Relaxed point defects in GaSe (P63mc)

Each is one defect in a periodic cell, named by the atoms that it adds and removes. Nearby atoms may have rearranged, and its site needn't be the most stable one. Unless it was free, the lattice is the bulk crystal's, which may come from another functional.

Pd in place of one Ga atom (Ga71PdSe72, charge +1), relaxed in r2SCAN+rVV10:
144
Lattice="11.264 0 0 5.632 9.7549 0 0 0 32.175" pbc="T T T"
Ga 5.614 3.233 0.043
Ga 11.331 6.525 0.048
Ga 7.467 0.022 0.066
Ga 9.325 3.406 0.121
Ga 3.772 6.436 0.071
Ga 7.632 6.361 0.128
Ga 16.781 9.673 2.205
Ga 13.091 3.219 2.418
Ga 9.348 9.697 2.419
Ga 5.607 3.221 2.488
Ga 9.334 3.3 2.539
Ga 7.543 6.409 2.545
Ga 14.966 6.426 2.491
Ga 11.27 6.493 2.491
Ga 13.061 9.729 2.487
Se 1.75 0.992 3.436
Se 9.379 1.048 3.516
Se 5.61 7.576 3.515
Se 5.548 1.051 3.637
Se 3.7 4.257 3.637
Se 11.263 4.321 3.649
Se 9.391 7.569 3.659
Se 13.136 7.573 3.667
Se 7.449 4.284 3.752
Se 0.013 0.012 6.894
Se 3.756 0.015 6.89
Se 7.521 0.016 6.892
Se 1.888 3.249 6.891
Se 5.635 3.256 6.908
Se 9.402 3.255 6.902
Se 3.771 6.511 6.894
Se 7.517 6.52 6.902
Se 11.276 6.513 6.902
Ga 13.156 5.417 8.045
Ga 11.268 8.688 8.045
Ga 15.029 8.682 8.045
Ga 3.758 2.171 8.063
Ga 7.518 2.177 8.058
Ga 11.279 2.172 8.06
Ga 5.643 5.425 8.057
Ga 9.395 5.426 8.052
Ga 7.519 8.686 8.059
Ga 3.759 2.172 10.498
Ga 7.518 2.176 10.493
Ga 11.275 2.174 10.493
Ga 5.643 5.424 10.492
Ga 9.395 5.427 10.487
Ga 13.153 5.421 10.482
Ga 7.521 8.681 10.493
Ga 11.27 8.686 10.482
Ga 15.024 8.68 10.481
Se 0.007 0.005 11.648
Se 7.519 0.006 11.647
Se 9.399 3.261 11.648
Se 3.763 6.514 11.642
Se 7.522 6.513 11.649
Se 11.278 6.514 11.637
Se 3.766 0.005 11.656
Se 1.885 3.261 11.655
Se 5.641 3.257 11.651
Se 3.777 2.191 14.99
Se 7.535 2.193 14.995
Se 11.29 2.191 14.988
Se 5.657 5.448 14.99
Se 9.411 5.447 14.989
Se 13.165 5.445 14.991
Se 7.534 8.697 14.985
Se 11.287 8.696 14.989
Se 15.045 8.697 14.988
Ga 0.028 0.024 16.144
Ga 3.778 0.023 16.145
Ga 7.535 0.022 16.144
Ga 1.902 3.277 16.145
Ga 5.654 3.28 16.145
Ga 9.417 3.28 16.145
Ga 3.78 6.531 16.145
Ga 7.536 6.533 16.145
Ga 11.288 6.53 16.145
Ga 0.027 0.025 18.579
Ga 3.776 0.022 18.579
Ga 7.536 0.021 18.579
Ga 1.898 3.278 18.579
Ga 5.653 3.28 18.58
Ga 9.418 3.281 18.579
Ga 3.778 6.534 18.579
Ga 7.537 6.536 18.579
Ga 11.289 6.53 18.577
Se 3.774 2.19 19.734
Se 7.537 2.192 19.729
Se 11.289 2.189 19.74
Se 9.412 5.447 19.736
Se 13.165 5.445 19.736
Se 5.657 5.45 19.734
Se 7.532 8.698 19.744
Se 11.287 8.694 19.736
Se 15.046 8.698 19.74
Se 5.619 3.238 23.034
Se 9.376 3.24 23.025
Se 13.129 3.236 23.026
Se 7.497 6.493 23.022
Se 11.253 6.492 23.022
Se 15.007 6.492 23.02
Se 9.372 9.743 23.026
Se 13.13 9.742 23.017
Se 16.882 9.743 23.022
Ga 1.863 1.069 24.184
Ga 5.623 1.066 24.181
Ga 9.373 1.072 24.179
Ga 3.74 4.329 24.182
Ga 7.501 4.327 24.181
Ga 11.255 4.327 24.181
Ga 5.621 7.575 24.178
Ga 9.377 7.575 24.18
Ga 13.132 7.578 24.18
Ga 1.859 1.066 26.62
Ga 5.628 1.069 26.619
Ga 9.375 1.072 26.614
Ga 3.746 4.332 26.621
Ga 7.504 4.331 26.618
Ga 11.256 4.328 26.62
Ga 5.622 7.578 26.612
Ga 9.378 7.579 26.618
Ga 13.142 7.584 26.616
Se 1.869 3.233 27.774
Se 5.624 3.24 27.766
Se 9.378 3.238 27.771
Se 3.751 6.496 27.779
Se 7.497 6.497 27.774
Se 11.261 6.498 27.768
Se 9.373 9.746 27.774
Se 13.134 9.746 27.781
Se 16.875 9.738 27.778
Se 1.856 1.053 30.995
Se 5.602 1.078 31.036
Se 3.744 4.3 31.033
Se 7.468 4.311 31.021
Se 11.238 4.363 31.062
Se 9.415 7.527 31.061
Se 13.219 7.612 31.067
Se 9.289 1.296 31.205
Se 5.785 7.405 31.23
Pd 16.728 9.664 31.936
Ga 13.096 3.203 32.157
Ga 9.334 9.716 32.158

Pd in place of one Ga atom (Ga71PdSe72, charge -3, atomic moments summing to 1.1 μB), loosely relaxed in r2SCAN+rVV10:
144
Lattice="11.264 0 0 5.632 9.7549 0 0 0 32.175" pbc="T T T"
Ga 7.508 0.005 0.041
Ga 3.766 6.5 0.049
Ga 3.661 0.032 0.113
Ga 1.856 3.15 0.114
Ga 5.622 3.245 0.06
Ga 9.353 3.218 0.051
Ga 7.462 6.491 0.055
Ga 11.261 6.499 0.06
Ga 16.81 9.71 0.215
Pd 0.24 0.125 2.543
Ga 7.587 0.05 2.466
Ga 5.623 3.246 2.493
Ga 9.355 3.21 2.481
Ga 3.841 6.543 2.476
Ga 7.458 6.497 2.487
Ga 11.295 6.516 2.483
Ga 3.621 0.041 2.559
Ga 1.845 3.11 2.559
Se 5.659 1.061 3.591
Se 9.409 1.119 3.599
Se 7.493 4.323 3.633
Se 11.245 4.34 3.61
Se 3.749 4.364 3.592
Se 5.675 7.57 3.624
Se 9.388 7.567 3.608
Se 13.179 7.61 3.602
Se 2.046 1.181 3.976
Se 0.011 0.007 6.874
Se 7.524 0.006 6.875
Se 5.64 3.256 6.872
Se 9.399 3.259 6.874
Se 13.15 3.273 6.891
Se 3.767 6.513 6.874
Se 7.523 6.51 6.874
Se 11.281 6.514 6.887
Se 9.409 9.753 6.89
Ga 3.763 2.173 8.026
Ga 7.518 2.174 8.024
Ga 11.272 2.174 8.029
Ga 5.641 5.424 8.023
Ga 9.398 5.426 8.031
Ga 13.156 5.432 8.043
Ga 7.519 8.675 8.028
Ga 11.282 8.679 8.043
Ga 15.031 8.678 8.03
Ga 3.757 2.172 10.46
Ga 7.515 2.174 10.459
Ga 11.269 2.175 10.461
Ga 5.637 5.425 10.458
Ga 9.396 5.428 10.464
Ga 13.144 5.431 10.472
Ga 7.517 8.677 10.46
Ga 11.272 8.675 10.472
Ga 15.022 8.679 10.463
Se 0.009 0.006 11.633
Se 3.76 0.006 11.637
Se 7.519 0.009 11.64
Se 1.883 3.256 11.636
Se 5.637 3.256 11.629
Se 9.394 3.257 11.634
Se 3.765 6.511 11.637
Se 7.516 6.51 11.633
Se 11.269 6.509 11.65
Se 3.764 2.188 14.97
Se 7.517 2.189 14.974
Se 11.275 2.191 14.975
Se 5.641 5.442 14.972
Se 9.397 5.444 14.976
Se 13.148 5.443 14.974
Se 7.521 8.695 14.971
Se 11.271 8.694 14.971
Se 15.027 8.694 14.974
Ga 0.013 0.016 16.138
Ga 3.766 0.019 16.14
Ga 7.518 0.016 16.14
Ga 1.892 3.269 16.139
Ga 5.641 3.269 16.14
Ga 9.395 3.268 16.14
Ga 3.766 6.521 16.138
Ga 7.518 6.523 16.139
Ga 11.276 6.525 16.14
Ga 1.887 3.248 18.566
Ga 5.641 3.247 18.567
Ga 9.398 3.245 18.566
Ga 3.765 6.498 18.565
Ga 7.516 6.496 18.566
Ga 11.28 6.495 18.566
Ga 5.642 9.748 18.565
Ga 13.154 9.75 18.567
Ga 9.395 9.753 18.567
Se 3.76 2.172 19.73
Se 7.518 2.171 19.728
Se 11.274 2.168 19.729
Se 5.638 5.423 19.731
Se 9.397 5.423 19.726
Se 13.153 5.422 19.731
Se 7.517 8.673 19.729
Se 11.272 8.672 19.725
Se 15.028 8.673 19.73
Se 1.875 3.238 23.013
Se 5.628 3.24 23.014
Se 9.382 3.24 23.015
Se 3.753 6.494 23.011
Se 7.503 6.493 23.012
Se 11.262 6.496 23.009
Se 5.628 9.746 23.02
Se 9.384 9.745 23.01
Se 13.138 9.745 23.01
Ga 1.88 1.071 24.185
Ga 5.631 1.07 24.182
Ga 9.38 1.072 24.185
Ga 3.753 4.326 24.181
Ga 7.506 4.325 24.183
Ga 11.263 4.327 24.179
Ga 5.63 7.574 24.185
Ga 9.385 7.576 24.179
Ga 13.141 7.577 24.181
Ga 1.877 1.095 26.618
Ga 5.629 1.092 26.617
Ga 9.385 1.094 26.618
Ga 3.75 4.343 26.615
Ga 7.509 4.343 26.618
Ga 11.264 4.34 26.613
Ga 5.63 7.592 26.618
Ga 9.387 7.596 26.614
Ga 13.14 7.594 26.616
Se 3.752 0.007 27.774
Se 7.506 0.007 27.772
Se 11.262 0.007 27.768
Se 5.628 3.259 27.772
Se 9.386 3.259 27.774
Se 13.139 3.259 27.776
Se 7.509 6.511 27.772
Se 11.261 6.508 27.769
Se 15.016 6.508 27.774
Se 1.841 1.061 31.03
Se 9.34 1.088 31.012
Se 7.487 4.325 31.043
Se 5.614 7.55 31.014
Se 5.583 1.066 31.102
Se 3.714 4.303 31.107
Se 11.266 4.314 31.113
Se 9.369 7.598 31.117
Se 13.132 7.576 31.058

Pd in place of one Ga atom (Ga71PdSe72, charge -2, atomic moments summing to 0.6 μB), loosely relaxed in r2SCAN+rVV10:
144
Lattice="11.264 0 0 5.632 9.7549 0 0 0 32.175" pbc="T T T"
Ga 9.302 3.21 0.047
Ga 14.969 6.447 0.028
Ga 13.077 9.707 0.02
Ga 1.809 3.116 0.117
Ga 5.588 3.215 0.058
Ga 7.439 6.436 0.052
Ga 11.23 6.462 0.055
Ga 9.255 9.742 0.119
Ga 16.765 9.669 0.163
Ga 7.549 0.006 2.439
Ga 3.805 6.505 2.448
Pd 0.327 0.172 2.467
Ga 5.593 3.219 2.492
Ga 9.313 3.223 2.474
Ga 7.459 6.438 2.481
Ga 11.268 6.494 2.481
Ga 1.795 3.077 2.565
Ga 9.214 9.753 2.567
Se 9.429 1.082 3.495
Se 5.665 7.6 3.514
Se 5.642 1.032 3.582
Se 3.72 4.342 3.586
Se 11.211 4.322 3.617
Se 9.363 7.531 3.622
Se 13.161 7.579 3.598
Se 7.453 4.29 3.66
Se 2.05 1.171 4.022
Se 0.025 0.016 6.867
Se 3.798 0.004 6.894
Se 7.547 0.019 6.87
Se 1.901 3.287 6.892
Se 5.654 3.264 6.872
Se 9.415 3.265 6.869
Se 3.79 6.528 6.869
Se 7.535 6.523 6.868
Se 11.297 6.523 6.887
Ga 3.776 2.181 8.024
Ga 7.535 2.184 8.021
Ga 11.289 2.18 8.024
Ga 5.659 5.434 8.019
Ga 9.41 5.434 8.023
Ga 13.18 5.45 8.038
Ga 7.532 8.687 8.023
Ga 11.309 8.689 8.038
Ga 15.052 8.691 8.029
Ga 3.771 2.178 10.457
Ga 7.535 2.182 10.456
Ga 11.286 2.176 10.455
Ga 5.656 5.437 10.454
Ga 9.408 5.434 10.457
Ga 13.167 5.442 10.469
Ga 7.526 8.69 10.455
Ga 11.294 8.687 10.469
Ga 15.049 8.691 10.462
Se 0.028 0.018 11.642
Se 3.774 0.012 11.63
Se 7.542 0.019 11.638
Se 1.897 3.266 11.628
Se 5.654 3.266 11.621
Se 9.415 3.265 11.629
Se 3.786 6.525 11.636
Se 7.533 6.524 11.628
Se 11.284 6.518 11.638
Se 3.785 2.21 14.974
Se 7.542 2.213 14.976
Se 11.295 2.21 14.97
Se 5.664 5.463 14.968
Se 9.418 5.462 14.969
Se 13.173 5.462 14.97
Se 7.541 8.71 14.967
Se 11.296 8.712 14.977
Se 15.051 8.712 14.971
Ga 0.035 0.04 16.13
Ga 3.783 0.041 16.134
Ga 7.545 0.042 16.135
Ga 1.908 3.294 16.133
Ga 5.663 3.296 16.136
Ga 9.423 3.296 16.134
Ga 3.788 6.543 16.133
Ga 7.542 6.544 16.132
Ga 11.297 6.54 16.133
Ga 0.032 0.026 18.56
Ga 3.778 0.025 18.563
Ga 7.544 0.024 18.565
Ga 1.903 3.28 18.563
Ga 5.66 3.284 18.567
Ga 9.425 3.283 18.565
Ga 3.786 6.537 18.562
Ga 7.542 6.539 18.562
Ga 11.295 6.532 18.562
Se 3.778 2.196 19.722
Se 7.543 2.198 19.719
Se 11.294 2.193 19.727
Se 5.663 5.458 19.723
Se 9.416 5.454 19.723
Se 13.171 5.452 19.722
Se 7.535 8.703 19.731
Se 11.291 8.702 19.721
Se 15.053 8.703 19.729
Se 5.615 3.234 23.027
Se 9.368 3.233 23.022
Se 13.126 3.235 23.023
Se 7.49 6.488 23.023
Se 11.249 6.49 23.019
Se 15.003 6.492 23.021
Se 9.372 9.741 23.02
Se 13.127 9.739 23.02
Se 16.879 9.74 23.025
Ga 1.864 1.067 24.192
Ga 5.62 1.065 24.192
Ga 9.37 1.067 24.194
Ga 3.738 4.326 24.19
Ga 7.495 4.32 24.193
Ga 11.247 4.322 24.189
Ga 5.616 7.574 24.193
Ga 9.372 7.573 24.189
Ga 13.126 7.574 24.192
Ga 1.86 1.075 26.625
Ga 5.616 1.069 26.625
Ga 9.372 1.073 26.626
Ga 3.734 4.329 26.624
Ga 7.492 4.326 26.627
Ga 11.247 4.323 26.624
Ga 5.615 7.579 26.625
Ga 9.369 7.578 26.623
Ga 13.127 7.578 26.626
Se 5.61 3.238 27.774
Se 9.368 3.239 27.779
Se 13.123 3.239 27.78
Se 7.49 6.494 27.778
Se 11.246 6.492 27.774
Se 15.004 6.494 27.78
Se 9.367 9.744 27.779
Se 13.126 9.745 27.78
Se 16.878 9.743 27.778
Se 1.791 1.016 31.04
Se 9.303 1.055 31.032
Se 7.442 4.288 31.015
Se 5.578 7.516 31.032
Se 13.088 7.534 31.026
Se 5.532 1.037 31.096
Se 3.672 4.251 31.098
Se 11.227 4.276 31.109
Se 9.334 7.56 31.116

Pd in place of one Ga atom (Ga71PdSe72, atomic moments summing to 0.8 μB), relaxed in r2SCAN+rVV10:
144
Lattice="11.264 0 0 5.632 9.7549 0 0 0 32.175" pbc="T T T"
Ga 5.587 3.224 0.048
Ga 13.078 3.225 0.04
Ga 9.335 9.702 0.044
Ga 7.444 0.005 0.057
Ga 9.312 3.364 0.105
Ga 3.73 6.434 0.063
Ga 7.576 6.369 0.116
Ga 11.283 6.513 0.055
Ga 16.815 9.688 2.238
Ga 5.579 3.216 2.49
Ga 13.082 3.237 2.463
Ga 9.325 3.276 2.521
Ga 7.518 6.404 2.533
Ga 14.958 6.43 2.484
Ga 11.25 6.49 2.495
Ga 9.359 9.689 2.466
Ga 13.058 9.721 2.48
Se 1.765 1.003 3.484
Se 9.378 1.034 3.518
Se 5.601 7.582 3.523
Se 5.565 1.054 3.662
Se 3.697 4.278 3.668
Se 7.439 4.271 3.731
Se 11.229 4.322 3.664
Se 9.365 7.547 3.676
Se 13.125 7.566 3.667
Se 0.017 0.007 6.872
Se 3.764 0.013 6.872
Se 7.532 0.011 6.875
Se 1.894 3.251 6.871
Se 5.645 3.257 6.889
Se 9.406 3.253 6.881
Se 3.777 6.514 6.873
Se 7.521 6.515 6.882
Se 11.286 6.513 6.888
Ga 3.766 2.172 8.04
Ga 7.525 2.174 8.039
Ga 11.285 2.169 8.036
Ga 5.646 5.426 8.039
Ga 9.401 5.425 8.033
Ga 13.166 5.418 8.031
Ga 7.523 8.683 8.036
Ga 11.277 8.688 8.031
Ga 15.04 8.679 8.034
Ga 3.764 2.171 10.472
Ga 7.528 2.176 10.472
Ga 11.282 2.171 10.468
Ga 5.65 5.428 10.472
Ga 9.401 5.425 10.467
Ga 13.161 5.418 10.466
Ga 7.523 8.679 10.468
Ga 11.274 8.685 10.466
Ga 15.038 8.677 10.467
Se 0.018 0.008 11.634
Se 3.766 0.006 11.635
Se 7.527 0.005 11.626
Se 1.89 3.256 11.636
Se 5.646 3.258 11.627
Se 9.41 3.26 11.632
Se 3.77 6.511 11.629
Se 7.53 6.515 11.632
Se 11.283 6.512 11.618
Se 3.784 2.206 14.979
Se 7.542 2.208 14.981
Se 11.296 2.205 14.976
Se 5.664 5.461 14.975
Se 9.418 5.459 14.973
Se 13.171 5.458 14.975
Se 7.541 8.707 14.974
Se 11.294 8.707 14.981
Se 15.051 8.708 14.977
Ga 0.034 0.038 16.136
Ga 3.783 0.038 16.139
Ga 7.544 0.039 16.138
Ga 1.907 3.293 16.138
Ga 5.663 3.296 16.138
Ga 9.422 3.295 16.138
Ga 3.786 6.541 16.137
Ga 7.543 6.542 16.137
Ga 11.295 6.539 16.138
Ga 0.031 0.035 18.57
Ga 3.78 0.036 18.572
Ga 7.545 0.038 18.571
Ga 1.904 3.292 18.57
Ga 5.663 3.296 18.572
Ga 9.42 3.294 18.571
Ga 3.787 6.545 18.57
Ga 7.541 6.545 18.57
Ga 11.294 6.54 18.57
Se 3.782 2.206 19.727
Se 7.542 2.206 19.728
Se 11.293 2.201 19.73
Se 5.662 5.463 19.732
Se 9.415 5.459 19.732
Se 13.172 5.459 19.729
Se 7.536 8.708 19.735
Se 11.294 8.708 19.726
Se 15.051 8.709 19.735
Se 5.616 3.243 23.036
Se 9.372 3.242 23.03
Se 13.129 3.245 23.031
Se 7.492 6.497 23.031
Se 11.256 6.499 23.032
Se 15.004 6.499 23.024
Se 9.375 9.75 23.032
Se 13.13 9.747 23.024
Se 16.881 9.748 23.03
Ga 1.864 1.078 24.19
Ga 5.625 1.073 24.191
Ga 9.372 1.076 24.19
Ga 3.74 4.337 24.191
Ga 7.497 4.33 24.19
Ga 11.251 4.331 24.188
Ga 5.616 7.582 24.189
Ga 9.375 7.58 24.188
Ga 13.134 7.585 24.192
Ga 1.86 1.078 26.622
Ga 5.622 1.075 26.625
Ga 9.377 1.081 26.622
Ga 3.74 4.335 26.625
Ga 7.499 4.333 26.623
Ga 11.253 4.331 26.621
Ga 5.622 7.583 26.621
Ga 9.375 7.582 26.621
Ga 13.135 7.585 26.626
Se 5.618 3.245 27.775
Se 9.376 3.246 27.782
Se 13.127 3.243 27.784
Se 7.496 6.5 27.783
Se 11.253 6.498 27.778
Se 15.012 6.501 27.786
Se 9.369 9.749 27.782
Se 16.88 9.746 27.786
Se 13.134 9.752 27.785
Se 7.45 4.299 31.038
Se 1.822 1.047 31.128
Se 5.563 1.063 31.051
Se 3.705 4.282 31.052
Se 11.221 4.348 31.078
Se 9.374 7.535 31.078
Se 13.162 7.594 31.066
Se 9.247 1.261 31.171
Se 5.717 7.373 31.196
Pd 16.683 9.633 31.983
